Relaxed structures from a DFT study of these cases:
- Ge in place of one Mo atom 0.1 Å below the Mo/Si-terminated tetragonal MoSi2(110) surface
- Ge in place of one Mo atom 2.3 Å below the Mo/Si-terminated tetragonal MoSi2(110) surface
- Ge in place of one Mo atom 4.6 Å below the Mo/Si-terminated tetragonal MoSi2(110) surface

They can include metastable forms, forms that only their symmetry keeps from distorting, and reference structures, such as a clean host or a free molecule. Many lattices were held, and may come from another functional. Learned potentials proposed many of the starting structures, and made any amorphous part.

A slab (1 Ge, 17 Mo and 36 Si atoms), relaxed in rev-vdW-DF2 with the first 18 atoms held:
54
Lattice="7.8727 0 0 -3.9298 6.8142 0 0 0 24.9" pbc="T T F"
Si -0.647 1.121 5.5
Mo 1.969 1.136 5.5
Si 4.585 1.15 5.5
Mo -1.965 3.407 5.5
Si 0.651 3.421 5.5
Si 3.292 3.393 5.5
Si -3.283 5.693 5.5
Si -0.642 5.664 5.5
Mo 1.974 5.678 5.5
Mo 0 0 7.773
Si 2.616 0.014 7.773
Si -1.318 2.286 7.773
Si 1.322 2.257 7.773
Mo 3.938 2.271 7.773
Si -2.612 4.529 7.773
Mo 0.004 4.543 7.773
Si 2.62 4.557 7.773
Si 1.327 6.8 7.773
Si -0.645 1.124 10.042
Mo 1.968 1.135 10.047
Si 4.586 1.148 10.037
Mo -1.965 3.407 10.043
Si 0.65 3.419 10.048
Si 3.29 3.395 10.037
Si -3.28 5.693 10.042
Si -0.645 5.665 10.048
Mo 1.975 5.679 10.048
Mo 0.014 0.008 12.323
Si 2.62 0.013 12.324
Si 1.323 2.261 12.324
Mo 3.936 2.27 12.309
Si 6.558 2.277 12.306
Mo -0.007 4.536 12.332
Si 5.255 4.536 12.306
Si 2.62 4.555 12.312
Si 1.325 6.801 12.312
Si 4.602 1.139 14.549
Si 3.291 3.413 14.548
Si -0.648 1.129 14.596
Mo 1.994 1.15 14.628
Si 0.652 3.413 14.623
Mo 5.906 3.406 14.563
Si -3.277 5.688 14.596
Si -0.649 5.669 14.623
Mo 1.971 5.677 14.56
Mo 3.893 6.786 16.729
Mo -0.011 4.534 16.763
Ge 3.723 2.147 16.936
Si -1.309 2.312 16.864
Si -2.584 4.524 16.864
Si 2.552 4.615 16.88
Si 1.343 6.712 16.88
Si 1.124 2.187 16.965
Si -1.474 6.692 16.967

A slab (1 Ge, 17 Mo and 36 Si atoms), relaxed in rev-vdW-DF2 with the first 18 atoms held:
54
Lattice="7.8727 0 0 -3.9298 6.8142 0 0 0 24.9" pbc="T T F"
Si -0.647 1.121 5.5
Mo 1.969 1.136 5.5
Si 4.585 1.15 5.5
Mo -1.965 3.407 5.5
Si 0.651 3.421 5.5
Si 3.292 3.393 5.5
Si -3.283 5.693 5.5
Si -0.642 5.664 5.5
Mo 1.974 5.678 5.5
Mo 0 0 7.773
Si 2.616 0.014 7.773
Si -1.318 2.286 7.773
Si 1.322 2.257 7.773
Mo 3.938 2.271 7.773
Si -2.612 4.529 7.773
Mo 0.004 4.543 7.773
Si 2.62 4.557 7.773
Si 1.327 6.8 7.773
Si -0.645 1.123 10.045
Mo 1.97 1.136 10.047
Si 4.587 1.148 10.035
Mo -1.965 3.407 10.046
Si 0.649 3.419 10.045
Si 3.291 3.395 10.035
Si -3.28 5.693 10.045
Si -0.645 5.664 10.045
Mo 1.974 5.678 10.047
Mo 0.014 0.008 12.331
Si 2.62 0.009 12.315
Si 1.32 2.263 12.315
Mo 3.939 2.271 12.308
Si 6.557 2.279 12.315
Mo -0.01 4.534 12.331
Si 5.257 4.533 12.315
Si 2.62 4.557 12.307
Si 1.327 6.799 12.307
Si 4.599 1.127 14.529
Si 3.279 3.416 14.529
Si -0.648 1.129 14.613
Mo 1.986 1.145 14.6
Si 0.653 3.413 14.613
Mo 5.892 3.398 14.599
Si -3.277 5.688 14.613
Si -0.648 5.669 14.613
Mo 1.973 5.678 14.557
Mo 0.02 4.552 16.748
Mo 3.928 6.805 16.749
Si 1.219 2.208 16.92
Si -1.214 2.335 16.918
Ge 3.938 2.271 16.877
Si -2.517 4.593 16.919
Si 2.578 4.632 16.88
Si 1.37 6.726 16.88
Si -1.408 6.763 16.92

A slab (1 Ge, 17 Mo and 36 Si atoms), relaxed in rev-vdW-DF2 with the first 18 atoms held:
54
Lattice="7.8727 0 0 -3.9298 6.8142 0 0 0 24.9" pbc="T T F"
Si -0.647 1.121 5.5
Mo 1.969 1.136 5.5
Si 4.585 1.15 5.5
Mo -1.965 3.407 5.5
Si 0.651 3.421 5.5
Si 3.292 3.393 5.5
Si -3.283 5.693 5.5
Si -0.642 5.664 5.5
Mo 1.974 5.678 5.5
Mo 0 0 7.773
Si 2.616 0.014 7.773
Si -1.318 2.286 7.773
Si 1.322 2.257 7.773
Mo 3.938 2.271 7.773
Si -2.612 4.529 7.773
Mo 0.004 4.543 7.773
Si 2.62 4.557 7.773
Si 1.327 6.8 7.773
Mo 1.975 1.139 10.041
Si 4.595 1.148 10.04
Mo -1.965 3.407 10.024
Si 0.648 3.413 10.04
Si 3.295 3.402 10.04
Si -0.651 5.666 10.04
Mo 1.968 5.676 10.041
Si -0.648 1.125 10.072
Si -3.281 5.69 10.071
Mo 0 0 12.337
Si 5.255 0.006 12.314
Si 1.306 2.269 12.314
Mo 3.928 2.265 12.291
Mo 0.016 4.549 12.291
Si 2.637 4.545 12.315
Si -1.311 6.809 12.315
Si -1.339 2.322 12.357
Si -2.59 4.492 12.355
Mo 1.937 1.117 14.539
Mo 2.007 5.698 14.539
Si 4.524 1.118 14.593
Si 3.232 3.355 14.593
Si 0.71 3.459 14.593
Si -0.579 5.697 14.593
Si -0.633 1.099 14.668
Si -3.297 5.718 14.668
Ge -1.966 3.41 15.32
Mo 0 0.001 16.845
Mo 3.938 2.271 16.753
Mo 0.005 4.543 16.752
Si 2.612 0.016 16.911
Si 1.322 2.254 16.911
Si 2.622 4.561 16.911
Si 1.331 6.799 16.911
Si -1.266 2.196 17.527
Si -2.663 4.619 17.531

A slab (1 Ge, 17 Mo and 36 Si atoms), relaxed in rev-vdW-DF2 with the first 18 atoms held:
54
Lattice="7.8727 0 0 -3.9298 6.8142 0 0 0 24.9" pbc="T T F"
Si -0.647 1.121 5.5
Mo 1.969 1.136 5.5
Si 4.585 1.15 5.5
Mo -1.965 3.407 5.5
Si 0.651 3.421 5.5
Si 3.292 3.393 5.5
Si -3.283 5.693 5.5
Si -0.642 5.664 5.5
Mo 1.974 5.678 5.5
Mo 0 0 7.773
Si 2.616 0.014 7.773
Si -1.318 2.286 7.773
Si 1.322 2.257 7.773
Mo 3.938 2.271 7.773
Si -2.612 4.529 7.773
Mo 0.004 4.543 7.773
Si 2.62 4.557 7.773
Si 1.327 6.8 7.773
Mo 1.978 1.138 10.039
Si 4.595 1.148 10.034
Mo -1.964 3.405 10.026
Si 0.646 3.413 10.04
Si 3.298 3.402 10.042
Si -0.655 5.661 10.047
Mo 1.966 5.672 10.035
Si -0.649 1.127 10.065
Si -3.276 5.68 10.072
Mo -0.006 0.01 12.303
Si 1.315 2.274 12.31
Mo 3.934 2.265 12.291
Si 6.531 2.319 12.34
Mo 0.007 4.538 12.307
Si 2.63 4.551 12.302
Si -1.313 6.811 12.309
Si 1.316 6.811 12.304
Si 5.278 4.492 12.471
Mo 1.94 1.137 14.545
Mo 1.991 5.706 14.533
Si -0.582 1.018 14.55
Si 4.502 1.099 14.559
Si 3.371 3.402 14.559
Si 0.726 3.471 14.596
Si -0.67 5.613 14.606
Si -3.259 5.668 14.655
Ge -1.503 2.664 16.062
Mo 3.954 2.297 16.693
Si 5.225 0.015 16.829
Mo -0.029 0.076 16.816
Mo 0.051 4.558 16.808
Si 2.671 0.035 16.889
Si 1.507 2.307 16.859
Si 2.638 4.622 16.89
Si 5.135 4.679 17.235
Si -0.336 2.286 18.244

A slab (1 Ge, 17 Mo and 36 Si atoms), relaxed in rev-vdW-DF2 with the first 18 atoms held:
54
Lattice="7.8727 0 0 -3.9298 6.8142 0 0 0 24.9" pbc="T T F"
Si -0.647 1.121 5.5
Mo 1.969 1.136 5.5
Si 4.585 1.15 5.5
Mo -1.965 3.407 5.5
Si 0.651 3.421 5.5
Si 3.292 3.393 5.5
Si -3.283 5.693 5.5
Si -0.642 5.664 5.5
Mo 1.974 5.678 5.5
Mo 0 0 7.773
Si 2.616 0.014 7.773
Si -1.318 2.286 7.773
Si 1.322 2.257 7.773
Mo 3.938 2.271 7.773
Si -2.612 4.529 7.773
Mo 0.004 4.543 7.773
Si 2.62 4.557 7.773
Si 1.327 6.8 7.773
Mo 1.96 1.13 10.045
Si 7.213 1.127 10.047
Si 4.571 1.174 10.017
Mo -1.956 3.412 10.045
Si 0.664 3.416 10.047
Si 3.306 3.368 10.017
Si -0.641 5.678 10.047
Si 4.588 5.679 10.047
Mo 1.974 5.678 10.075
Si 1.26 2.222 12.329
Si -1.255 2.32 12.329
Si -2.55 4.565 12.329
Mo 0.023 4.553 12.335
Si -1.375 6.791 12.329
Mo 3.925 6.803 12.335
Si 2.596 4.599 12.372
Si 1.352 6.757 12.372
Ge 3.938 2.271 12.803
Mo 2.007 1.157 14.591
Mo 5.871 3.385 14.591
Mo 1.974 5.678 14.635
Si -0.636 1.129 14.677
Si 0.641 3.413 14.677
Si -3.27 5.698 14.677
Si -0.654 5.659 14.677
Si 4.626 1.08 14.951
Si 3.252 3.462 14.951
Mo 0.034 0.019 16.792
Mo -0.029 4.523 16.792
Mo 3.939 2.271 16.942
Si 2.596 0.02 17.015
Si 1.318 2.237 17.016
Si -1.313 2.305 17.015
Si -2.592 4.522 17.016
Si 2.588 4.613 17.086
Si 1.359 6.743 17.086
